Relaxed structures: LaCrB4

In LaCrB4, a fraction x of the Cr atoms was replaced by Fe. Every composition used one cell of 12 atoms with 2 of these sites, and the atoms and the lattice relaxed.

La2CrFeB8 (Amm2), spin-polarized, relaxed in PBEsol (VASP):
{"group": "Amm2", "cell": {"a": 3.511, "b": 9.552, "c": 7.491}, "sites": [["B", "2b", 0.5, 0, 0.1479], ["B", "2b", 0.5, 0, 0.8567], ["B", "4e", 0.5, 0.0888, 0.4977], ["B", "4e", 0.5, 0.1527, 0.2818], ["B", "4e", 0.5, 0.1534, 0.7176], ["Cr", "2a", 0, 0, 0.665], ["Fe", "2a", 0, 0, 0.3359], ["La", "4d", 0, 0.1955, 0.0001]]}
